Relaxed structures from a DFT study of interstitial Ti at the Frank partial of interstitial type in Si (Fd-3m)

They can include metastable forms and reference structures, such as a clean host or a free molecule. Learned potentials proposed many of the starting structures, and made any amorphous part.

The defect in the dipole's cell (Si624Ti, net moment 2 μB), relaxed in r2SCAN:
625
Lattice="20.0514 -20.3168 -0.0005 20.2121 20.3168 -0.0013 0 0 15.3992" pbc="T T T"
Si 25.352 -12.401 0.013
Si 25.371 -10.061 0.045
Si 18.652 -9.759 0.016
Si 14.121 -9.161 0.005
Si 20.903 -9.007 0.031
Si 14.141 -6.77 0.039
Si 23.302 5.953 0.028
Si 18.8 9.019 0.028
Si 21.044 9.781 0.005
Si 14.35 12.377 0.022
Si 27.655 -9.543 0.085
Si 27.665 -7.167 0.094
Si 20.936 -6.654 0.063
Si 29.953 -6.693 0.074
Si 23.218 -5.96 0.078
Si 16.376 -5.901 0.058
Si 29.961 -4.349 0.132
Si 23.271 -3.577 0.107
Si 16.389 -3.522 0.103
Si 25.566 -2.856 0.132
Si 11.806 -2.811 0.114
Si 18.666 -2.74 0.105
Si 18.674 -0.367 0.148
Si 20.925 0.389 0.12
Si 21.004 2.763 0.085
Si 27.775 3.055 0.062
Si 16.447 3.597 0.117
Si 23.268 3.574 0.061
Si 16.495 5.971 0.083
Si 9.778 6.551 0.12
Si 18.77 6.669 0.057
Si 12.047 7.117 0.103
Si 12.049 9.492 0.085
Si 14.33 10.036 0.05
Si 25.411 -0.413 0.174
Si 14.163 2.883 0.151
Si 9.755 4.157 0.168
Si 14.176 0.465 0.263
Si 11.915 -0.298 0.418
Si 27.47 0.699 0.601
Si 8.303 -1.333 1.478
Si 6.016 -1.132 1.607
Si 33.723 -1.155 1.748
Ti 29.272 -0.689 1.736
Si 5.951 1.128 1.663
Si 33.564 1.102 1.725
Si 31.243 1.294 1.677
Si 22.091 18.355 1.747
Si 19.734 -19.147 1.776
Si 6.391 -4.756 1.844
Si 8.51 -3.628 1.841
Si 35.845 -1.958 1.79
Si 3.841 1.958 1.754
Si 37.794 1.974 1.771
Si 22.134 16.015 1.842
Si 19.945 19.16 1.774
Si 24.113 -16.06 1.876
Si 17.552 -16 1.858
Si 19.747 -15.204 1.869
Si 26.44 -13.256 1.938
Si 13.07 -13.214 1.878
Si 19.751 -12.872 1.903
Si 15.257 -12.237 1.897
Si 21.986 -12.143 1.919
Si 15.274 -9.877 1.927
Si 10.814 -9.554 1.892
Si 17.505 -9.02 1.944
Si 10.862 -7.179 1.887
Si 33.345 -4.767 1.92
Si 35.632 -4.263 1.886
Si 31.151 3.64 1.853
Si 26.605 3.869 1.94
Si 6.358 4.738 1.898
Si 33.286 4.769 1.855
Si 26.652 6.235 1.914
Si 28.831 7.268 1.882
Si 22.191 9.05 1.933
Si 28.887 9.634 1.885
Si 24.415 9.919 1.914
Si 17.714 12.148 1.92
Si 24.43 12.271 1.885
Si 19.944 12.887 1.897
Si 26.618 13.237 1.866
Si 19.943 15.218 1.864
Si 28.744 -10.455 2.015
Si 22.016 -9.807 1.953
Si 24.292 -9.181 1.97
Si 31.021 -7.553 2.022
Si 24.331 -6.816 1.995
Si 17.527 -6.658 1.979
Si 26.611 -6.192 2.013
Si 12.986 -6.026 1.967
Si 19.791 -5.882 1.991
Si 26.718 -3.782 2.02
Si 12.975 -3.592 2.029
Si 19.825 -3.52 2.025
Si 29.041 -3.26 2.026
Si 22.112 -2.78 2.03
Si 15.236 -2.739 2.037
Si 22.026 -0.403 2.046
Si 24.236 0.398 2.044
Si 17.588 2.796 2.045
Si 24.412 2.809 1.987
Si 19.871 3.536 2.019
Si 19.91 5.899 1.986
Si 13.111 6.189 2.033
Si 22.165 6.691 1.963
Si 15.39 6.814 2.006
Si 8.693 7.486 2.03
Si 15.416 9.176 1.977
Si 17.688 9.813 1.952
Si 10.969 10.399 2.016
Si 13.266 13.225 1.95
Si 17.567 0.42 2.1
Si 10.789 3.151 2.127
Si 13.07 3.786 2.068
Si 15.304 -0.345 2.162
Si 10.877 0.716 2.421
Si 27.477 0.82 3.141
Si 8.826 -0.064 3.341
Si 5.036 -1.92 3.553
Si 7.149 1.597 3.583
Si 34.625 1.924 3.625
Si 20.749 -18.341 3.703
Si 32.596 -1.634 3.706
Si 2.881 -1.153 3.662
Si 36.855 -1.149 3.705
Si 30.97 0.072 3.685
Si 2.837 1.159 3.678
Si 36.789 1.164 3.685
Si 18.94 18.354 3.704
Si 20.824 -16 3.789
Si 23.041 -15.262 3.803
Si 16.454 -15.232 3.786
Si 16.428 -12.907 3.818
Si 23.076 -12.949 3.84
Si 18.642 -12.096 3.831
Si 11.961 -10.215 3.819
Si 9.713 -6.53 3.804
Si 5.186 -4.208 3.76
Si 9.733 -4.142 3.789
Si 27.804 3.101 3.8
Si 7.44 3.881 3.819
Si 29.96 4.234 3.782
Si 34.495 4.222 3.773
Si 29.987 6.61 3.801
Si 32.127 7.742 3.804
Si 27.74 10.273 3.818
Si 21.054 12.12 3.826
Si 27.788 12.633 3.797
Si 16.624 12.948 3.844
Si 23.263 12.936 3.809
Si 16.655 15.262 3.811
Si 23.229 15.255 3.773
Si 18.866 16.011 3.786
Si 25.356 -12.394 3.863
Si 25.377 -10.052 3.893
Si 18.658 -9.753 3.865
Si 27.661 -9.526 3.933
Si 14.124 -9.158 3.855
Si 20.909 -8.999 3.88
Si 27.672 -7.144 3.937
Si 14.144 -6.767 3.889
Si 20.948 -6.644 3.91
Si 16.38 -5.898 3.908
Si 23.234 -5.947 3.919
Si 32.265 -3.922 3.853
Si 23.312 -3.559 3.94
Si 25.624 -2.826 3.927
Si 25.506 -0.371 3.879
Si 21.024 2.759 3.947
Si 23.291 3.563 3.928
Si 23.315 5.943 3.893
Si 16.495 5.972 3.934
Si 18.772 6.67 3.911
Si 25.535 6.855 3.886
Si 18.801 9.02 3.879
Si 25.567 9.232 3.854
Si 12.048 9.493 3.94
Si 21.045 9.781 3.859
Si 14.329 10.036 3.902
Si 14.35 12.377 3.874
Si 29.953 -6.622 3.967
Si 29.96 -4.25 3.983
Si 16.395 -3.519 3.954
Si 11.806 -2.811 3.965
Si 18.675 -2.737 3.955
Si 18.707 -0.365 4.02
Si 20.976 0.386 4.005
Si 14.164 2.884 4.002
Si 16.449 3.598 3.97
Si 9.754 4.158 4.018
Si 9.777 6.553 3.97
Si 12.045 7.119 3.956
Si 14.176 0.465 4.115
Si 28.829 -0.782 4.169
Si 11.914 -0.298 4.27
Si 8.299 -1.333 5.328
Si 6.011 -1.131 5.455
Si 5.945 1.129 5.513
Si 31.492 1.408 5.54
Si 19.736 -19.144 5.625
Si 35.902 -1.967 5.645
Si 33.806 -1.131 5.611
Si 33.756 1.137 5.584
Si 3.834 1.959 5.604
Si 37.798 1.978 5.621
Si 22.089 18.359 5.598
Si 19.942 19.163 5.627
Si 24.111 -16.059 5.725
Si 17.55 -15.996 5.707
Si 19.747 -15.203 5.717
Si 13.083 -13.194 5.728
Si 15.268 -12.224 5.747
Si 10.814 -9.566 5.745
Si 10.862 -7.188 5.738
Si 6.39 -4.755 5.695
Si 35.643 -4.264 5.74
Si 8.509 -3.627 5.691
Si 31.174 3.7 5.704
Si 6.356 4.74 5.747
Si 33.304 4.798 5.706
Si 28.838 7.233 5.742
Si 28.888 9.61 5.742
Si 24.429 12.273 5.74
Si 19.943 12.889 5.747
Si 26.617 13.238 5.718
Si 19.942 15.219 5.713
Si 22.133 16.02 5.691
Si 26.439 -13.253 5.787
Si 19.752 -12.871 5.752
Si 21.988 -12.142 5.768
Si 15.281 -9.867 5.777
Si 22.017 -9.806 5.802
Si 24.293 -9.179 5.819
Si 17.511 -9.012 5.793
Si 24.326 -6.814 5.844
Si 17.536 -6.65 5.827
Si 12.986 -6.03 5.818
Si 19.802 -5.874 5.838
Si 33.353 -4.763 5.773
Si 24.469 2.782 5.846
Si 26.716 3.647 5.836
Si 19.913 5.897 5.837
Si 26.711 6.083 5.797
Si 22.171 6.685 5.819
Si 22.193 9.047 5.787
Si 15.416 9.176 5.827
Si 17.687 9.814 5.802
Si 24.414 9.922 5.775
Si 17.713 12.149 5.77
Si 13.27 13.229 5.803
Si 28.744 -10.448 5.863
Si 31.023 -7.542 5.883
Si 26.606 -6.194 5.861
Si 26.654 -3.777 5.887
Si 12.975 -3.595 5.879
Si 19.846 -3.509 5.868
Si 22.146 -2.776 5.869
Si 15.238 -2.74 5.886
Si 22.192 -0.398 5.899
Si 24.483 0.388 5.902
Si 17.594 2.794 5.896
Si 19.879 3.533 5.872
Si 13.069 3.786 5.917
Si 13.11 6.189 5.883
Si 15.388 6.815 5.856
Si 8.693 7.49 5.879
Si 10.968 10.407 5.87
Si 28.971 -3.319 6.026
Si 15.307 -0.347 6.012
Si 17.572 0.418 5.951
Si 10.788 3.151 5.976
Si 10.873 0.716 6.271
Si 29.019 -0.958 6.496
Si 8.822 -0.062 7.19
Si 5.033 -1.917 7.403
Si 30.972 0.04 7.351
Si 7.143 1.598 7.433
Si 32.626 -1.622 7.532
Si 2.879 -1.15 7.514
Si 2.831 1.161 7.53
Si 34.699 1.943 7.516
Si 20.741 -18.341 7.56
Si 20.822 -15.999 7.639
Si 16.459 -15.225 7.638
Si 5.184 -4.205 7.609
Si 9.732 -4.145 7.638
Si 36.87 -1.148 7.573
Si 36.841 1.166 7.563
Si 34.502 4.235 7.63
Si 27.789 12.627 7.646
Si 23.226 15.261 7.621
Si 18.871 16.012 7.638
Si 18.951 18.353 7.566
Si 23.04 -15.262 7.653
Si 16.431 -12.903 7.67
Si 23.075 -12.949 7.69
Si 25.356 -12.394 7.713
Si 18.645 -12.096 7.682
Si 11.96 -10.228 7.671
Si 25.376 -10.051 7.744
Si 18.656 -9.755 7.715
Si 14.123 -9.162 7.705
Si 20.906 -9.006 7.73
Si 14.145 -6.77 7.738
Si 9.713 -6.534 7.653
Si 32.276 -3.907 7.699
Si 7.438 3.882 7.668
Si 29.96 4.179 7.656
Si 23.328 5.925 7.74
Si 29.983 6.57 7.661
Si 25.56 6.808 7.724
Si 32.123 7.724 7.657
Si 18.8 9.02 7.727
Si 25.579 9.201 7.694
Si 21.043 9.782 7.706
Si 27.742 10.263 7.667
Si 21.053 12.121 7.674
Si 14.351 12.377 7.726
Si 16.626 12.947 7.696
Si 23.259 12.944 7.656
Si 16.661 15.26 7.665
Si 27.661 -9.525 7.783
Si 27.668 -7.141 7.792
Si 20.938 -6.654 7.761
Si 29.954 -6.64 7.843
Si 23.219 -5.967 7.774
Si 16.382 -5.898 7.756
Si 23.268 -3.589 7.803
Si 16.401 -3.519 7.8
Si 25.558 -2.885 7.823
Si 11.805 -2.813 7.814
Si 18.684 -2.738 7.799
Si 21.03 0.379 7.828
Si 21.043 2.753 7.791
Si 27.904 2.827 7.765
Si 14.163 2.88 7.848
Si 23.318 3.543 7.777
Si 16.448 3.596 7.816
Si 16.495 5.971 7.781
Si 9.775 6.553 7.819
Si 18.77 6.67 7.757
Si 12.044 7.118 7.804
Si 12.048 9.493 7.79
Si 14.329 10.036 7.752
Si 29.98 -4.269 7.92
Si 25.556 -0.46 7.892
Si 18.741 -0.367 7.851
Si 9.752 4.158 7.867
Si 14.173 0.463 7.961
Si 11.912 -0.299 8.118
Si 27.816 0.289 8.119
Si 8.298 -1.333 9.176
Si 6.011 -1.13 9.305
Si 31.416 1.333 9.314
Si 5.941 1.129 9.364
Si 33.7 1.133 9.403
Si 19.746 -19.143 9.496
Si 6.389 -4.754 9.542
Si 8.508 -3.627 9.539
Si 35.885 -1.964 9.501
Si 33.784 -1.129 9.463
Si 3.829 1.958 9.457
Si 37.812 1.981 9.503
Si 22.133 16.024 9.541
Si 22.094 18.362 9.454
Si 19.948 19.164 9.488
Si 24.11 -16.06 9.576
Si 17.551 -15.994 9.561
Si 19.747 -15.202 9.57
Si 26.439 -13.254 9.637
Si 13.078 -13.21 9.582
Si 19.752 -12.871 9.604
Si 15.262 -12.232 9.598
Si 21.987 -12.143 9.619
Si 15.277 -9.874 9.628
Si 10.813 -9.57 9.594
Si 17.507 -9.018 9.644
Si 10.863 -7.191 9.587
Si 33.355 -4.761 9.619
Si 35.644 -4.264 9.59
Si 31.18 3.643 9.561
Si 6.356 4.739 9.597
Si 33.298 4.779 9.566
Si 26.718 6.053 9.648
Si 28.837 7.221 9.594
Si 22.192 9.045 9.629
Si 28.889 9.601 9.591
Si 17.687 9.813 9.65
Si 24.414 9.918 9.605
Si 17.715 12.147 9.62
Si 24.429 12.271 9.579
Si 19.943 12.889 9.596
Si 26.616 13.239 9.563
Si 19.945 15.219 9.564
Si 28.744 -10.45 9.714
Si 22.015 -9.808 9.653
Si 24.291 -9.183 9.671
Si 31.026 -7.556 9.744
Si 24.319 -6.819 9.699
Si 17.53 -6.656 9.678
Si 26.602 -6.206 9.722
Si 12.987 -6.031 9.666
Si 19.794 -5.881 9.69
Si 12.977 -3.596 9.726
Si 19.829 -3.517 9.724
Si 22.12 -2.787 9.732
Si 15.24 -2.741 9.732
Si 17.594 2.793 9.738
Si 24.47 2.756 9.707
Si 19.878 3.531 9.709
Si 26.733 3.6 9.698
Si 19.913 5.895 9.68
Si 13.111 6.182 9.727
Si 22.17 6.684 9.656
Si 15.388 6.813 9.703
Si 8.692 7.488 9.729
Si 15.417 9.173 9.675
Si 10.97 10.395 9.724
Si 13.27 13.23 9.652
Si 26.638 -3.796 9.753
Si 28.922 -3.183 9.844
Si 22.146 -0.409 9.773
Si 17.579 0.417 9.781
Si 24.418 0.357 9.802
Si 10.787 3.15 9.824
Si 13.068 3.782 9.763
Si 15.312 -0.347 9.85
Si 10.872 0.715 10.117
Si 28.81 -0.734 10.216
Si 8.823 -0.063 11.037
Si 30.853 0.033 11.151
Si 5.038 -1.917 11.255
Si 7.146 1.597 11.28
Si 20.748 -18.341 11.425
Si 32.544 -1.618 11.352
Si 2.884 -1.151 11.369
Si 36.858 -1.149 11.425
Si 2.836 1.16 11.39
Si 36.787 1.164 11.414
Si 34.623 1.923 11.363
Si 18.943 18.353 11.419
Si 20.824 -15.999 11.491
Si 23.041 -15.262 11.504
Si 16.454 -15.233 11.492
Si 16.425 -12.91 11.521
Si 23.075 -12.949 11.541
Si 18.639 -12.101 11.532
Si 11.958 -10.231 11.521
Si 9.713 -6.532 11.5
Si 5.185 -4.205 11.459
Si 9.733 -4.144 11.485
Si 32.264 -3.909 11.538
Si 7.439 3.88 11.518
Si 29.953 4.16 11.504
Si 34.496 4.221 11.488
Si 29.986 6.558 11.511
Si 25.542 6.831 11.545
Si 32.12 7.72 11.507
Si 25.57 9.218 11.526
Si 21.041 9.782 11.55
Si 27.739 10.268 11.51
Si 21.053 12.122 11.521
Si 27.788 12.63 11.491
Si 16.629 12.945 11.545
Si 23.259 12.945 11.497
Si 16.663 15.258 11.514
Si 23.227 15.261 11.468
Si 18.871 16.011 11.488
Si 25.356 -12.395 11.564
Si 25.376 -10.052 11.595
Si 18.651 -9.76 11.566
Si 27.662 -9.531 11.636
Si 14.12 -9.165 11.555
Si 20.901 -9.011 11.581
Si 27.665 -7.148 11.647
Si 14.142 -6.773 11.588
Si 20.931 -6.66 11.613
Si 23.212 -5.973 11.628
Si 16.378 -5.901 11.607
Si 21.023 2.755 11.636
Si 23.293 3.551 11.612
Si 23.316 5.933 11.581
Si 16.493 5.97 11.629
Si 18.768 6.669 11.602
Si 18.799 9.019 11.575
Si 12.055 9.472 11.632
Si 14.332 10.031 11.599
Si 14.356 12.373 11.571
Si 29.938 -6.602 11.663
Si 29.954 -4.205 11.725
Si 23.254 -3.596 11.66
Si 16.392 -3.522 11.651
Si 25.542 -2.892 11.689
Si 11.806 -2.813 11.661
Si 18.67 -2.741 11.652
Si 18.704 -0.369 11.7
Si 20.973 0.382 11.677
Si 27.876 2.829 11.669
Si 14.162 2.881 11.696
Si 16.446 3.596 11.661
Si 9.753 4.155 11.716
Si 9.776 6.549 11.668
Si 12.048 7.104 11.651
Si 25.505 -0.467 11.786
Si 14.174 0.463 11.803
Si 11.914 -0.299 11.962
Si 27.753 0.283 12.104
Si 8.304 -1.332 13.025
Si 6.017 -1.132 13.157
Si 5.953 1.128 13.215
Si 31.301 1.302 13.161
Si 19.721 -19.146 13.344
Si 35.842 -1.96 13.338
Si 33.724 -1.145 13.289
Si 33.606 1.118 13.258
Si 3.844 1.958 13.308
Si 22.092 18.357 13.304
Si 19.945 19.161 13.337
Si 24.112 -16.06 13.426
Si 17.551 -15.999 13.411
Si 19.746 -15.205 13.42
Si 13.072 -13.216 13.431
Si 15.257 -12.237 13.448
Si 10.812 -9.564 13.441
Si 10.861 -7.187 13.435
Si 6.391 -4.752 13.391
Si 35.639 -4.265 13.433
Si 8.511 -3.626 13.388
Si 37.776 1.974 13.351
Si 31.157 3.632 13.421
Si 6.357 4.737 13.447
Si 33.287 4.769 13.417
Si 28.833 7.236 13.433
Si 28.886 9.612 13.434
Si 24.405 9.935 13.441
Si 24.426 12.283 13.421
Si 19.945 12.887 13.447
Si 26.616 13.242 13.41
Si 19.944 15.217 13.416
Si 22.134 16.017 13.393
Si 26.439 -13.257 13.487
Si 19.749 -12.874 13.454
Si 21.985 -12.145 13.469
Si 15.274 -9.877 13.478
Si 22.013 -9.81 13.503
Si 24.29 -9.185 13.522
Si 17.504 -9.021 13.494
Si 31.028 -7.576 13.547
Si 17.526 -6.659 13.529
Si 12.985 -6.03 13.516
Si 19.789 -5.883 13.541
Si 33.354 -4.77 13.459
Si 24.426 2.784 13.547
Si 26.658 3.711 13.504
Si 19.905 5.9 13.527
Si 26.685 6.126 13.475
Si 22.16 6.692 13.5
Si 22.187 9.052 13.475
Si 15.417 9.174 13.526
Si 17.689 9.812 13.501
Si 10.972 10.382 13.548
Si 17.716 12.147 13.471
Si 13.269 13.222 13.491
Si 28.744 -10.458 13.563
Si 24.319 -6.82 13.551
Si 26.602 -6.21 13.576
Si 26.646 -3.797 13.606
Si 12.973 -3.595 13.577
Si 19.821 -3.519 13.576
Si 22.108 -2.785 13.586
Si 15.234 -2.741 13.584
Si 22.079 -0.406 13.614
Si 17.553 0.419 13.63
Si 24.319 0.383 13.629
Si 17.584 2.795 13.587
Si 19.865 3.537 13.556
Si 13.071 3.783 13.616
Si 13.112 6.184 13.582
Si 15.39 6.813 13.554
Si 8.693 7.483 13.578
Si 28.944 -3.218 13.698
Si 15.295 -0.347 13.701
Si 10.789 3.15 13.675
Si 10.879 0.714 13.967
Si 28.754 -0.815 14.261
Si 8.829 -0.065 14.889
Si 30.86 -0.032 15.045
Si 5.041 -1.92 15.104
Si 7.154 1.597 15.133
Si 32.549 -1.669 15.217
Si 2.888 -1.153 15.215
Si 2.84 1.158 15.23
Si 34.564 1.911 15.213
Si 20.752 -18.342 15.259
Si 20.824 -16.001 15.34
Si 16.453 -15.237 15.339
Si 7.575 -7.679 15.341
Si 9.713 -6.528 15.35
Si 5.187 -4.209 15.309
Si 9.733 -4.141 15.336
Si 36.834 -1.152 15.262
Si 36.744 1.161 15.262
Si 29.939 4.209 15.349
Si 34.494 4.214 15.331
Si 23.23 15.254 15.321
Si 18.865 16.011 15.337
Si 18.925 18.354 15.26
Si 23.04 -15.264 15.354
Si 23.073 -12.952 15.391
Si 16.423 -12.913 15.369
Si 18.638 -12.102 15.382
Si 11.959 -10.22 15.369
Si 32.253 -3.96 15.381
Si 7.441 3.881 15.369
Si 29.984 6.594 15.357
Si 25.512 6.889 15.377
Si 32.122 7.734 15.355
Si 25.556 9.256 15.366
Si 27.737 10.279 15.355
Si 21.055 12.12 15.374
Si 16.624 12.948 15.394
Si 23.264 12.935 15.353
Si 16.654 15.262 15.362
